Relaxed point defects in NaBSi3O8 (P-1)

Each is one defect in a periodic cell, named by the atoms that it adds and removes. Nearby atoms may have rearranged, and its site needn't be the most stable one. Unless it was free, the lattice is the bulk crystal's, which may come from another functional.

One interstitial Si atom (B8Na8O64Si25, charge +3, atomic moments summing to 0.6 μB), loosely relaxed in r2SCAN+rVV10:
105
Lattice="8.6643 2.7582 -6.0788 1.8323 -9.2312 6.0996 0.0107 -10.1094 -6.0291" pbc="T T T"
O 7.756 -6.604 -9.878
O 5.674 -9.408 -8.585
O 8.283 -11.027 -8.283
Si 7.706 -6.332 -8.301
O 7.4 -4.793 -7.916
O 9.247 -6.566 -7.729
O 6.708 -7.272 -7.475
B 6.149 -4.182 -7.476
O 9.921 -13.632 -7.426
B 9.34 -10.599 -7.331
O 9.38 -9.127 -7.255
Si 5.64 -8.454 -7.277
O 8.554 -1.187 -7.283
O 4.167 -7.782 -7.127
Na 9.172 -4.317 -6.871
Na 6.659 -11.555 -6.695
O 5.707 -4.611 -6.135
O 8.876 -11.06 -6.023
O 1.405 -11.004 -5.991
O 6.076 -9.32 -6.009
Na 5.198 -2.384 -5.298
Na 8.237 -8.982 -5.209
Na 0.787 -8.734 -5.214
O 7.658 -6.029 -4.955
Si 6.122 -5.462 -4.852
B 8.526 -16.159 -4.76
O 3.231 -12.569 -4.809
Si 9.224 -11.918 -4.723
Si 1.793 -11.84 -4.694
O 5.562 -11.143 -4.661
B 5.541 -9.69 -4.681
O 5.085 -6.672 -4.676
O 2.591 -4.677 -4.663
O 8.104 -13.068 -4.594
O 7.263 -15.552 -4.383
O 5.471 -13.686 -4.385
O 4.212 -9.169 -4.425
O 2.444 -7.249 -4.37
O 8.715 -2.581 -4.358
O 6.734 -0.85 -4.39
O 9.708 -7.546 -4.231
Si 9.067 -6.035 -4.177
Si 4.65 -12.307 -4.073
Si 1.664 -5.843 -4.068
Si 5.864 0.517 -4.136
Si 3.982 -7.647 -3.993
Si 7.003 -14.037 -3.902
O 3.47 -2.586 -3.755
Si 8.248 -1.09 -3.839
O 6.516 -9.15 -3.687
O 6.049 -4.444 -3.582
O 9.133 -10.873 -3.48
O 1.809 -10.839 -3.416
O 8.916 -5.569 -2.669
O 4.345 -12.1 -2.487
O 1.432 -5.657 -2.455
O 4.101 -7.374 -2.386
O 6.923 -13.768 -2.307
Si 3.55 -2.39 -2.155
Si 6.572 -9 -2.095
Si 2.303 -15.377 -2.03
Si 5.886 -4.205 -1.995
Si 1.475 -10.674 -1.861
Si 8.938 -10.727 -1.888
Si 4.572 -17.202 -1.736
B 5.156 -6.798 -1.715
O 5.066 -2.827 -1.699
O 3.819 -15.763 -1.56
O 1.983 -13.865 -1.633
O 8.081 -9.368 -1.581
O 6.354 -7.452 -1.602
O 3.225 -0.896 -1.643
O 5.487 -9.957 -1.351
O 2.507 -3.404 -1.446
O 5.075 -5.458 -1.337
Si 8.788 -4.675 -1.316
Si 1.404 -4.518 -1.295
O 7.319 -3.971 -1.292
B 1.883 -0.463 -1.266
O 3.626 -18.346 -1.164
O 8.167 -11.958 -1.235
Si 4.403 -11.134 -1.209
O 2.914 -10.311 -1.029
Na 5.31 -14.219 -0.731
Na 9.677 -7.886 -0.665
O 9.049 -5.618 -0.051
Si 2.779 -8.497 0.03
O 4.729 -12.014 0.074
O 1.791 -5.347 0.073
O 4.187 -7.607 0.215
Na 4.172 -5.244 0.813
O 1.521 -7.954 1.019
O 8.385 -7.513 1.19
O 2.053 -15.321 1.334
O 6.233 -9.103 1.314
B 4.33 -12.451 1.433
O 3.516 -9.485 1.414
B 1.386 -5.4 1.396
Si 4.828 -8.389 1.513
O 0.625 -2.845 1.514
O 2.966 -12.061 1.782
Si 2.577 -10.624 2.326
O 2.363 -5.454 2.351
O 4.794 -7.344 2.699
O 2.719 -10.243 3.853

One interstitial B atom (B9Na8O64Si24, charge +3), loosely relaxed in r2SCAN+rVV10:
105
Lattice="8.6643 2.7582 -6.0788 1.8323 -9.2312 6.0996 0.0107 -10.1094 -6.0291" pbc="T T T"
O 7.742 -6.422 -9.844
O 5.595 -9.361 -8.591
O 8.229 -10.985 -8.331
Si 7.776 -6.238 -8.239
O 7.583 -4.713 -7.73
O 6.741 -7.234 -7.497
O 9.905 -13.619 -7.406
B 9.291 -10.588 -7.368
B 6.265 -4.179 -7.444
Si 5.648 -8.388 -7.285
O 8.519 -1.172 -7.321
O 9.329 -9.136 -7.238
O 4.173 -7.71 -7.083
Na 6.615 -11.508 -6.73
O 8.827 -11.085 -6.073
O 5.735 -4.582 -6.113
O 6.059 -9.29 -6.029
O 1.523 -10.936 -5.924
Na 5.247 -2.408 -5.3
Na 8.219 -8.983 -5.23
Na 0.814 -8.758 -5.227
O 7.602 -6.124 -4.916
Si 9.204 -11.912 -4.764
Si 6.116 -5.44 -4.834
O 2.573 -4.645 -4.778
O 6.676 1.751 -4.815
B 8.577 -16.117 -4.737
O 3.239 -12.655 -4.725
Si 1.816 -11.87 -4.668
O 5.5 -11.134 -4.708
B 5.514 -9.68 -4.711
O 8.112 -13.079 -4.618
O 5.046 -6.616 -4.614
O 7.267 -15.572 -4.474
O 4.188 -9.144 -4.449
O 2.414 -7.226 -4.371
O 8.64 -2.568 -4.385
O 6.685 -0.811 -4.409
O 5.509 -13.696 -4.33
Si 9.005 -6.082 -4.174
Si 1.648 -5.788 -4.156
O 9.681 -7.571 -4.147
Si 5.862 0.578 -4.13
Si 4.68 -12.32 -4.031
Si 3.954 -7.632 -4.008
Si 7.052 -14.078 -3.909
Si 8.214 -1.067 -3.884
O 6.496 -9.162 -3.716
O 3.532 -2.673 -3.714
O 6.084 -4.422 -3.559
O 9.124 -10.857 -3.524
O 1.806 -10.908 -3.382
O 8.945 -5.52 -2.698
O 1.449 -5.593 -2.544
O 4.469 -12.125 -2.434
O 4.026 -7.391 -2.371
O 7.102 -13.906 -2.309
Si 2.262 -15.38 -2.065
Si 6.558 -8.993 -2.128
Si 3.54 -2.45 -2.118
Si 5.894 -4.218 -1.972
Si 8.908 -10.725 -1.93
Si 1.506 -10.716 -1.817
B 5.122 -6.786 -1.783
Si 4.594 -17.145 -1.726
O 1.928 -13.859 -1.717
O 0.644 -9.343 -1.661
O 6.315 -7.43 -1.661
O 3.211 -0.937 -1.677
O 3.787 -15.733 -1.58
O 8.072 -9.345 -1.621
O 5.056 -2.864 -1.627
O 5.468 -9.893 -1.362
Na 1.858 -7.495 -1.429
O 5.021 -5.469 -1.368
O 2.491 -3.451 -1.379
O 8.11 -11.939 -1.287
Si 8.803 -4.691 -1.301
Si 1.34 -4.553 -1.306
O 3.657 -18.344 -1.249
Si 4.399 -11.085 -1.193
O 7.315 -4.03 -1.246
B 1.903 -0.472 -1.243
O 2.918 -10.402 -1.052
Na 5.33 -14.106 -0.85
Na 9.731 -7.994 -0.541
O 9.113 -5.648 -0.058
O 1.708 -5.439 0.03
O 4.811 -11.908 0.114
O 3.832 -7.567 0.4
Na 3.988 -4.97 0.702
B 2.778 -8.276 0.938
O 1.464 -8.019 0.954
O 6.232 -8.955 1.221
O 2.045 -15.282 1.261
B 4.382 -12.414 1.417
B 1.294 -5.466 1.353
O 0.595 -2.845 1.428
Si 4.852 -8.267 1.545
O 3.434 -9.304 1.717
O 3.03 -11.984 1.799
O 2.28 -5.549 2.316
Si 2.532 -10.639 2.447
O 4.908 -7.212 2.71
O 2.666 -10.316 3.985

One interstitial B atom (B9Na8O64Si24, charge +2, atomic moments summing to 0.6 μB), loosely relaxed in r2SCAN+rVV10:
105
Lattice="8.6643 2.7582 -6.0788 1.8323 -9.2312 6.0996 0.0107 -10.1094 -6.0291" pbc="T T T"
O 7.739 -6.45 -9.794
O 5.655 -9.33 -8.593
O 8.239 -11.158 -8.331
Si 7.776 -6.256 -8.196
O 7.608 -4.719 -7.713
O 9.889 -13.643 -7.489
B 9.25 -10.632 -7.376
O 9.196 -9.177 -7.362
O 6.722 -7.205 -7.428
B 6.282 -4.181 -7.43
Si 5.639 -8.38 -7.274
O 8.511 -1.15 -7.302
O 4.166 -7.704 -7.066
Na 6.584 -11.487 -6.732
O 5.754 -4.571 -6.097
O 9.159 -15.7 -6.024
O 8.78 -11.052 -6.049
O 6.048 -9.291 -6.023
Na 5.242 -2.392 -5.301
Na 8.23 -8.886 -5.248
Na 0.86 -8.861 -5.14
O 7.678 -6.019 -4.907
O 3.251 -12.639 -4.752
Si 9.199 -11.886 -4.756
Si 6.165 -5.418 -4.813
O 6.713 1.743 -4.84
B 8.595 -16.125 -4.713
Si 1.789 -11.925 -4.699
O 5.501 -11.117 -4.677
B 5.513 -9.66 -4.696
O 2.599 -4.636 -4.749
O 8.141 -13.081 -4.585
O 5.095 -6.61 -4.61
O 7.281 -15.586 -4.447
O 5.542 -13.694 -4.37
O 4.19 -9.113 -4.436
O 2.42 -7.2 -4.384
O 8.619 -2.674 -4.417
O 6.692 -0.825 -4.401
O 9.747 -7.459 -4.25
Si 1.641 -5.767 -4.164
Si 9.082 -5.96 -4.124
Si 5.875 0.584 -4.145
Si 4.69 -12.337 -4.05
Si 3.967 -7.594 -4.003
Si 7.069 -14.086 -3.901
Si 8.216 -1.171 -3.895
O 6.5 -9.13 -3.712
O 3.523 -2.63 -3.711
O 1.755 -10.904 -3.451
O 9.125 -10.841 -3.51
O 6.082 -4.411 -3.531
O 8.826 -5.659 -2.576
O 1.396 -5.568 -2.562
O 4.514 -12.23 -2.445
O 3.992 -7.344 -2.375
O 7.121 -13.921 -2.298
Si 2.259 -15.362 -2.073
Si 6.518 -9.002 -2.114
Si 3.534 -2.441 -2.112
Si 1.469 -10.783 -1.865
Si 8.907 -10.711 -1.916
Si 5.89 -4.22 -1.942
Si 4.574 -17.165 -1.694
O 0.642 -9.393 -1.653
B 5.072 -6.794 -1.71
O 3.769 -15.746 -1.559
O 1.925 -13.861 -1.628
O 8.033 -9.358 -1.602
O 6.255 -7.467 -1.593
O 5.048 -2.862 -1.62
O 3.236 -0.938 -1.618
Na 1.732 -7.485 -1.48
O 5.419 -9.947 -1.421
O 2.481 -3.451 -1.396
O 8.124 -11.944 -1.29
O 5.021 -5.46 -1.333
Si 8.786 -4.696 -1.271
Si 1.33 -4.551 -1.298
B 1.901 -0.485 -1.26
Si 4.397 -11.176 -1.216
O 7.303 -4.02 -1.196
O 3.672 -18.356 -1.137
O 2.884 -10.631 -1.104
Na 5.36 -14.162 -0.814
Na 9.682 -7.875 -0.697
O 1.698 -5.467 0.003
O 1.422 -0.946 0.041
O 4.866 -11.952 0.1
O 3.926 -7.402 0.397
B 2.747 -8.254 0.613
Na 3.987 -5.024 0.733
O 2.044 -15.242 1.229
O 6.24 -8.899 1.229
O 1.562 -7.72 1.306
B 1.297 -5.602 1.342
B 4.39 -12.401 1.409
O 3.505 -9.304 1.541
Si 4.818 -8.22 1.509
O 0.62 -2.936 1.475
O 3.035 -11.962 1.739
Si 2.613 -10.54 2.307
O 2.28 -5.409 2.312
O 4.892 -7.268 2.769
O 2.728 -10.25 3.866

O in place of one Na atom (B8Na7O65Si24, charge +1, atomic moments summing to 1.7 μB), loosely relaxed in r2SCAN+rVV10:
104
Lattice="8.6643 2.7582 -6.0788 1.8323 -9.2312 6.0996 0.0107 -10.1094 -6.0291" pbc="T T T"
O 8.065 -6.244 -9.726
O 5.746 -9.398 -8.58
O 8.306 -11.054 -8.369
Si 7.895 -6.159 -7.783
O 6.768 -7.228 -7.619
O 7.543 -4.64 -7.631
O 9.865 -13.692 -7.418
B 9.306 -10.657 -7.356
B 6.147 -4.145 -7.392
Si 5.652 -8.395 -7.31
O 8.494 -1.315 -7.288
O 9.343 -9.181 -7.216
O 4.194 -7.715 -7.24
Na 6.561 -11.457 -6.86
O 8.766 -11.134 -6.062
O 5.639 -4.579 -6.093
O 6.117 -9.184 -6.007
Na 5.144 -2.352 -5.265
Na 8.376 -8.992 -5.089
O 7.576 -6.043 -5.009
O 3.252 -12.49 -4.777
Si 9.204 -11.956 -4.764
Si 6.071 -5.429 -4.799
Si 1.76 -11.839 -4.737
O 5.599 -11.092 -4.74
B 5.58 -9.621 -4.678
O 2.466 -4.625 -4.712
O 8.175 -13.194 -4.588
O 5.042 -6.635 -4.621
O 7.213 -15.615 -4.389
O 5.511 -13.659 -4.396
O 4.255 -9.134 -4.387
O 9.775 -7.267 -4.391
O 2.478 -7.215 -4.374
O 8.57 -2.688 -4.413
O 6.747 -0.831 -4.424
O 0.391 -8.727 -4.333
Si 8.993 -5.845 -4.214
Si 4.704 -12.253 -4.102
Si 1.642 -5.849 -4.105
Si 5.843 0.485 -4.136
Si 7.011 -14.067 -3.902
Si 3.98 -7.627 -3.894
Si 8.293 -1.178 -3.935
O 6.567 -9.128 -3.69
O 3.417 -2.63 -3.738
O 9.073 -10.931 -3.509
O 6.017 -4.417 -3.541
O 1.634 -10.902 -3.405
O 8.685 -5.627 -2.653
O 4.531 -12.132 -2.499
O 1.403 -5.74 -2.501
O 7.073 -13.944 -2.304
O 4.046 -7.434 -2.29
Si 2.252 -15.439 -2.068
Si 6.597 -8.948 -2.091
Si 3.437 -2.469 -2.136
Si 8.894 -10.759 -1.91
Si 5.793 -4.241 -1.948
Si 4.572 -17.184 -1.846
Si 1.547 -10.788 -1.805
O 4.968 -2.864 -1.67
O 3.789 -15.767 -1.597
O 1.956 -13.929 -1.587
O 8.124 -9.347 -1.622
O 6.359 -7.446 -1.559
O 3.182 -0.975 -1.61
O 0.738 -9.357 -1.465
O 5.558 -9.96 -1.37
Si 8.678 -4.655 -1.374
O 2.402 -3.507 -1.446
O 3.68 -18.351 -1.272
O 7.991 -11.93 -1.288
B 5.025 -6.932 -1.302
O 5.019 -5.459 -1.267
Si 1.336 -4.69 -1.263
O 7.234 -3.921 -1.26
B 1.851 -0.448 -1.316
Si 4.465 -11.125 -1.229
O 2.984 -10.459 -1.168
Na 5.245 -14.201 -0.756
Na 2.359 -7.748 -0.761
Na 9.758 -7.952 -0.729
O 8.845 -5.676 -0.118
O 4.513 -7.342 0.033
O 1.748 -5.507 0.048
O 1.363 -0.875 0.01
O 4.799 -12.001 0.06
Na 3.944 -5.118 0.828
B 8.102 -6.199 0.893
O 8.407 -7.503 1.206
O 1.215 -7.435 1.24
O 2.036 -15.309 1.28
O 6.241 -9.012 1.288
Si 4.802 -8.232 1.333
B 4.268 -12.39 1.392
B 1.229 -5.965 1.353
O 0.637 -2.903 1.405
O 3.641 -9.326 1.467
O 2.931 -11.878 1.653
Si 2.647 -10.385 2.193
O 2.218 -5.531 2.36
O 4.836 -7.203 2.583
O 2.683 -10.225 3.793

O in place of one Na atom (B8Na7O65Si24, charge -1), loosely relaxed in r2SCAN+rVV10:
104
Lattice="8.6643 2.7582 -6.0788 1.8323 -9.2312 6.0996 0.0107 -10.1094 -6.0291" pbc="T T T"
O 7.067 -6.085 -9.886
O 8.547 -6.246 -9.703
O 5.719 -9.443 -8.554
O 8.33 -11.066 -8.347
Si 7.96 -6.189 -8.144
O 7.544 -4.714 -7.657
O 6.914 -7.305 -7.576
O 9.886 -13.69 -7.458
B 9.354 -10.628 -7.36
B 6.203 -4.219 -7.439
O 9.407 -9.169 -7.276
Si 5.736 -8.374 -7.327
O 4.265 -7.672 -7.273
O 8.519 -1.326 -7.264
Na 6.623 -11.52 -6.795
O 5.655 -4.633 -6.121
O 8.82 -11.041 -6.049
O 6.105 -9.201 -6.008
Na 5.203 -2.388 -5.258
Na 8.322 -8.833 -5.24
B 8.286 -16.116 -4.887
O 7.572 -6.096 -4.916
O 3.232 -12.473 -4.807
Si 9.156 -11.928 -4.762
Si 6.081 -5.457 -4.815
O 2.391 -4.666 -4.756
O 6.604 1.798 -4.782
O 6.96 -15.56 -4.671
O 7.962 -13.006 -4.68
Si 1.765 -11.768 -4.714
O 5.566 -11.095 -4.737
B 5.582 -9.631 -4.687
O 5.023 -6.633 -4.596
O 5.437 -13.651 -4.354
O 4.267 -9.13 -4.379
O 9.816 -7.256 -4.401
O 2.456 -7.239 -4.395
O 8.609 -2.633 -4.427
O 6.767 -0.804 -4.417
Si 9.005 -5.849 -4.195
Si 4.665 -12.249 -4.095
Si 1.578 -5.906 -4.131
Si 5.88 0.538 -4.123
Si 6.98 -14.082 -3.953
Si 3.949 -7.631 -3.899
Si 8.309 -1.135 -3.919
O 6.597 -9.165 -3.704
O 3.455 -2.727 -3.745
O 6.021 -4.406 -3.575
O 9.106 -10.917 -3.486
O 1.787 -10.849 -3.381
O 8.755 -5.667 -2.62
O 4.477 -12.11 -2.494
O 1.396 -5.748 -2.519
O 7.053 -13.935 -2.34
O 4.014 -7.446 -2.291
Si 2.28 -15.443 -2.078
Si 6.617 -8.977 -2.105
Si 3.465 -2.515 -2.146
Si 5.832 -4.264 -1.97
Si 4.639 -17.174 -1.86
Si 8.917 -10.78 -1.89
Si 1.571 -10.703 -1.792
O 4.997 -2.889 -1.671
O 3.82 -15.775 -1.608
O 1.993 -13.937 -1.591
O 8.137 -9.365 -1.602
O 6.344 -7.472 -1.608
O 3.195 -1.019 -1.648
O 2.422 -3.537 -1.457
O 5.588 -9.991 -1.373
O 0.748 -9.35 -1.361
O 3.772 -18.363 -1.295
O 8.037 -11.97 -1.28
B 5.021 -6.952 -1.329
O 5.031 -5.479 -1.312
Si 1.351 -4.715 -1.272
Si 8.724 -4.69 -1.334
O 7.276 -3.937 -1.311
B 1.88 -0.462 -1.323
Si 4.464 -11.126 -1.212
O 3.011 -10.426 -1.097
Na 5.289 -14.216 -0.769
Na 2.311 -7.767 -0.766
Na 9.701 -7.8 -0.685
O 8.917 -5.669 -0.095
O 4.519 -7.364 0.01
O 1.785 -5.525 0.039
O 1.382 -0.871 -0.01
O 4.821 -12.025 0.062
Na 4.052 -5.177 0.845
O 1.961 -15.35 1.283
O 6.282 -9.004 1.279
Si 4.848 -8.227 1.32
O 1.2 -7.418 1.261
B 4.272 -12.434 1.386
B 1.252 -5.949 1.351
O 3.691 -9.325 1.496
O 0.633 -2.821 1.465
O 2.966 -11.87 1.672
Si 2.675 -10.376 2.196
O 2.26 -5.524 2.344
O 4.865 -7.189 2.562
O 2.688 -10.208 3.796

O in place of one Na atom (B8Na7O65Si24, charge -3), loosely relaxed in r2SCAN+rVV10:
104
Lattice="8.6643 2.7582 -6.0788 1.8323 -9.2312 6.0996 0.0107 -10.1094 -6.0291" pbc="T T T"
O 7.647 -6.514 -9.68
O 5.756 -9.252 -8.616
Si 8.432 -5.629 -8.622
O 8.269 -11.076 -8.369
O 7.579 -4.565 -7.741
O 9.792 -13.611 -7.553
B 6.237 -4.198 -7.412
B 9.246 -10.599 -7.341
O 9.269 -9.146 -7.285
Si 5.648 -8.305 -7.26
O 4.09 -7.75 -7.296
O 8.477 -1.244 -7.245
O 6.675 -7.161 -7.059
Na 6.517 -11.479 -6.835
O 8.667 -11.04 -6.057
O 5.844 -9.433 -6.09
O 5.754 -4.629 -6.072
O 9.149 -15.612 -5.954
Na 7.99 -8.352 -5.539
Na 5.163 -2.501 -5.163
O 2.322 -4.77 -4.855
O 6.742 1.762 -4.909
Si 9.136 -11.89 -4.778
O 2.687 -7.111 -4.758
O 7.713 -6.031 -4.789
Si 6.181 -5.545 -4.837
B 8.62 -16.103 -4.665
O 3.21 -12.57 -4.743
Si 1.746 -11.847 -4.744
B 5.514 -9.744 -4.712
O 8.048 -13.089 -4.604
O 5.541 -11.218 -4.646
O 5.228 -6.798 -4.59
O 7.257 -15.602 -4.437
O 8.527 -2.668 -4.432
O 6.699 -0.807 -4.406
O 5.466 -13.77 -4.334
O 4.23 -9.22 -4.298
Si 5.913 0.625 -4.157
Si 1.508 -6.12 -4.091
Si 9.126 -5.841 -4.063
Si 4.649 -12.383 -4.032
Si 3.98 -7.655 -3.993
Si 7.022 -14.115 -3.871
Si 8.243 -1.154 -3.937
O 6.591 -9.227 -3.796
O 3.345 -2.891 -3.653
O 5.993 -4.512 -3.557
O 9.08 -10.961 -3.449
O 1.673 -10.908 -3.437
O 0.933 -7.539 -3.226
O 1.545 -5.349 -2.613
O 8.907 -5.784 -2.461
O 4.442 -12.277 -2.439
O 3.909 -7.382 -2.386
O 7.059 -13.9 -2.276
Si 6.547 -9.038 -2.191
Si 2.206 -15.348 -2.097
Si 3.452 -2.554 -2.09
Si 5.815 -4.346 -1.965
Si 4.509 -17.202 -1.928
Si 8.88 -10.766 -1.869
Si 1.465 -10.721 -1.849
O 3.717 -15.79 -1.662
O 6.23 -7.536 -1.698
O 5.01 -2.944 -1.67
O 3.246 -1.006 -1.684
O 1.912 -13.868 -1.558
O 8.066 -9.356 -1.638
O 5.501 -10.061 -1.482
O 0.693 -9.335 -1.525
O 3.638 -18.426 -1.427
B 4.919 -6.997 -1.396
B 1.891 -0.523 -1.372
O 4.981 -5.523 -1.27
O 7.26 -4.095 -1.271
O 8.004 -11.929 -1.201
Si 4.41 -11.225 -1.204
Si 8.773 -4.708 -1.24
Si 1.333 -4.599 -1.248
O 2.44 -3.421 -1.162
O 2.931 -10.551 -1.146
Na 2.178 -7.673 -0.932
Na 9.676 -7.738 -0.789
Na 5.388 -14.55 -0.572
O 4.4 -7.461 -0.069
O 1.666 -5.568 0.002
O 1.433 -0.911 -0.036
O 4.827 -12.026 0.113
Na 3.957 -5.206 0.821
O 1.949 -15.211 1.114
O 6.301 -8.886 1.241
Si 4.808 -8.249 1.27
B 4.195 -12.607 1.376
O 1.304 -7.384 1.418
B 1.206 -5.913 1.364
O 0.597 -2.891 1.403
O 3.768 -9.447 1.507
O 2.901 -11.972 1.617
O 1.213 -10.007 1.687
Si 2.71 -10.487 2.164
O 2.178 -5.332 2.311
O 4.713 -7.162 2.474
O 2.747 -10.382 3.773

O in place of one Na atom (B8Na7O65Si24, charge -2, atomic moments summing to 0.9 μB), loosely relaxed in r2SCAN+rVV10:
104
Lattice="8.6643 2.7582 -6.0788 1.8323 -9.2312 6.0996 0.0107 -10.1094 -6.0291" pbc="T T T"
O 8.87 -6.166 -9.737
O 5.689 -9.491 -8.544
Si 7.869 -6.152 -8.415
O 8.336 -11.073 -8.344
O 7.514 -4.714 -7.713
O 6.941 -7.34 -7.646
B 6.194 -4.22 -7.452
O 9.89 -13.689 -7.446
B 9.36 -10.622 -7.35
Si 5.761 -8.375 -7.351
O 9.409 -9.173 -7.283
O 4.28 -7.675 -7.286
O 8.53 -1.317 -7.272
Na 6.649 -11.569 -6.752
O 5.67 -4.635 -6.106
O 8.825 -11.03 -6.039
O 6.11 -9.191 -6.013
Na 8.29 -8.756 -5.305
Na 5.207 -2.395 -5.27
O 6.799 -15.59 -4.87
O 7.583 -6.107 -4.874
B 8.174 -16.077 -4.846
O 3.278 -12.521 -4.815
Si 9.139 -11.939 -4.754
Si 6.095 -5.46 -4.81
O 2.392 -4.656 -4.763
O 7.951 -13.012 -4.692
Si 1.82 -11.802 -4.707
O 5.562 -11.098 -4.745
B 5.581 -9.639 -4.699
O 6.578 1.835 -4.722
O 5.042 -6.639 -4.583
O 4.267 -9.129 -4.396
O 9.825 -7.254 -4.384
O 2.479 -7.209 -4.429
O 8.616 -2.628 -4.426
O 6.783 -0.783 -4.43
O 5.51 -13.666 -4.294
Si 9.016 -5.848 -4.165
Si 4.714 -12.289 -4.081
Si 1.578 -5.899 -4.14
Si 5.874 0.544 -4.113
Si 7.092 -14.216 -3.915
Si 3.952 -7.632 -3.911
Si 8.317 -1.13 -3.917
O 8.568 -15.246 -3.667
O 6.596 -9.175 -3.705
O 3.469 -2.731 -3.75
O 6.027 -4.412 -3.567
O 9.097 -10.93 -3.474
O 1.857 -10.913 -3.366
O 8.791 -5.676 -2.581
O 4.457 -12.081 -2.494
O 1.413 -5.745 -2.524
O 6.98 -13.849 -2.302
O 3.993 -7.462 -2.301
Si 2.283 -15.446 -2.071
Si 6.612 -8.979 -2.107
Si 3.478 -2.522 -2.149
Si 5.832 -4.28 -1.962
Si 4.652 -17.18 -1.857
Si 8.917 -10.777 -1.879
Si 1.534 -10.677 -1.804
O 5.003 -2.9 -1.666
O 3.207 -1.023 -1.663
O 3.823 -15.786 -1.604
O 2 -13.941 -1.582
O 8.134 -9.356 -1.598
O 6.325 -7.475 -1.617
O 2.425 -3.534 -1.464
O 5.571 -9.979 -1.372
O 0.666 -9.352 -1.444
O 3.79 -18.369 -1.282
B 4.996 -6.964 -1.337
O 5.002 -5.491 -1.334
Si 1.359 -4.714 -1.273
Si 8.731 -4.694 -1.291
O 7.281 -3.946 -1.321
B 1.899 -0.47 -1.311
O 8.051 -11.952 -1.239
Si 4.429 -11.102 -1.213
O 2.977 -10.397 -1.083
Na 5.28 -14.181 -0.791
Na 2.216 -7.764 -0.829
Na 9.712 -7.761 -0.61
O 4.487 -7.39 -0.003
O 8.919 -5.629 -0.021
O 1.79 -5.524 0.04
O 1.429 -0.892 0.004
O 4.796 -12.001 0.063
Na 4.182 -5.217 0.904
O 1.962 -15.328 1.28
O 6.285 -8.999 1.265
Si 4.844 -8.234 1.312
O 1.201 -7.417 1.276
B 4.27 -12.427 1.387
B 1.262 -5.946 1.355
O 3.705 -9.344 1.521
O 0.655 -2.829 1.464
O 2.967 -11.874 1.704
Si 2.676 -10.379 2.221
O 2.267 -5.524 2.35
O 4.852 -7.201 2.56
O 2.688 -10.207 3.821

O in place of one Si atom (B8Na8O65Si23, charge +2), loosely relaxed in r2SCAN+rVV10:
104
Lattice="8.6643 2.7582 -6.0788 1.8323 -9.2312 6.0996 0.0107 -10.1094 -6.0291" pbc="T T T"
O 7.767 -6.396 -9.826
O 5.687 -9.42 -8.539
O 8.303 -11.036 -8.354
Si 7.815 -6.213 -8.22
O 7.5 -4.713 -7.732
O 6.787 -7.237 -7.501
B 9.311 -10.582 -7.376
B 6.203 -4.165 -7.431
O 9.898 -13.654 -7.339
O 9.353 -9.124 -7.306
Si 5.668 -8.368 -7.305
O 8.563 -1.281 -7.27
O 4.197 -7.68 -7.225
Na 6.595 -11.475 -6.846
O 8.804 -11.02 -6.059
O 5.702 -4.536 -6.079
O 1.367 -10.945 -6.022
O 6.058 -9.201 -5.994
Na 8.271 -8.758 -5.288
Na 0.715 -8.624 -5.346
Na 5.323 -2.332 -5.34
O 3.211 -12.562 -4.877
Si 9.193 -11.941 -4.798
Si 1.752 -11.845 -4.758
O 5.503 -11.142 -4.809
O 7.497 -6.136 -4.843
Si 6.044 -5.418 -4.787
O 6.703 1.773 -4.754
B 8.571 -16.104 -4.676
B 5.608 -9.697 -4.699
O 4.875 -6.526 -4.66
O 7.989 -12.99 -4.575
O 7.273 -15.554 -4.362
O 5.454 -13.715 -4.372
O 2.423 -7.584 -4.39
O 9.765 -7.21 -4.395
O 8.552 -2.649 -4.392
O 6.733 -0.806 -4.404
O 2.308 -5.015 -4.258
Si 4.64 -12.317 -4.152
O 4.35 -9.124 -4.219
Si 8.933 -5.816 -4.167
Si 5.888 0.563 -4.106
Si 6.984 -14.047 -3.879
Si 3.971 -7.604 -3.855
O 1.633 -5.961 -3.918
Si 8.267 -1.134 -3.923
O 3.533 -2.593 -3.832
O 6.633 -9.299 -3.715
O 9.336 -10.956 -3.514
O 1.762 -10.876 -3.468
O 6 -4.419 -3.513
O 4.442 -12.133 -2.552
O 8.775 -5.58 -2.583
O 7.003 -13.876 -2.271
O 3.997 -7.317 -2.28
O 1.362 -6.097 -2.169
Si 3.476 -2.504 -2.178
Si 6.631 -9.028 -2.114
Si 2.259 -15.403 -2.027
Si 4.606 -17.145 -1.868
Si 8.988 -10.768 -1.939
Si 1.519 -10.691 -1.891
Si 5.843 -4.247 -1.914
O 8.17 -9.37 -1.668
O 6.315 -7.509 -1.684
O 2.449 -3.652 -1.696
O 4.979 -2.875 -1.675
O 3.115 -1.039 -1.674
O 3.795 -15.746 -1.581
O 1.959 -13.879 -1.628
O 0.676 -9.314 -1.643
O 5.588 -10.028 -1.37
O 3.731 -18.337 -1.277
O 8.078 -11.931 -1.332
Si 4.415 -11.121 -1.308
B 5.037 -6.926 -1.302
Si 8.712 -4.666 -1.255
B 1.825 -0.456 -1.329
O 2.964 -10.41 -1.176
O 5.105 -5.47 -1.206
Si 1.36 -4.725 -1.239
O 7.276 -3.906 -1.227
Na 2.283 -7.837 -0.799
Na 5.372 -14.341 -0.713
Na 9.646 -7.863 -0.67
O 4.747 -12.037 0.022
O 4.516 -7.381 -0.002
O 9.022 -5.606 -0.002
O 1.799 -5.429 0.14
Na 4.024 -5.233 0.91
O 1.913 -15.53 0.98
O 1.11 -7.406 1.207
B 4.354 -11.869 1.338
O 6.287 -8.953 1.283
Si 4.855 -8.188 1.331
B 1.182 -5.962 1.394
O 0.616 -2.878 1.413
O 3.675 -9.264 1.546
O 3.038 -11.725 1.675
Si 2.605 -10.255 2.238
O 2.188 -5.615 2.415
O 4.843 -7.13 2.56
O 2.601 -10.152 3.832
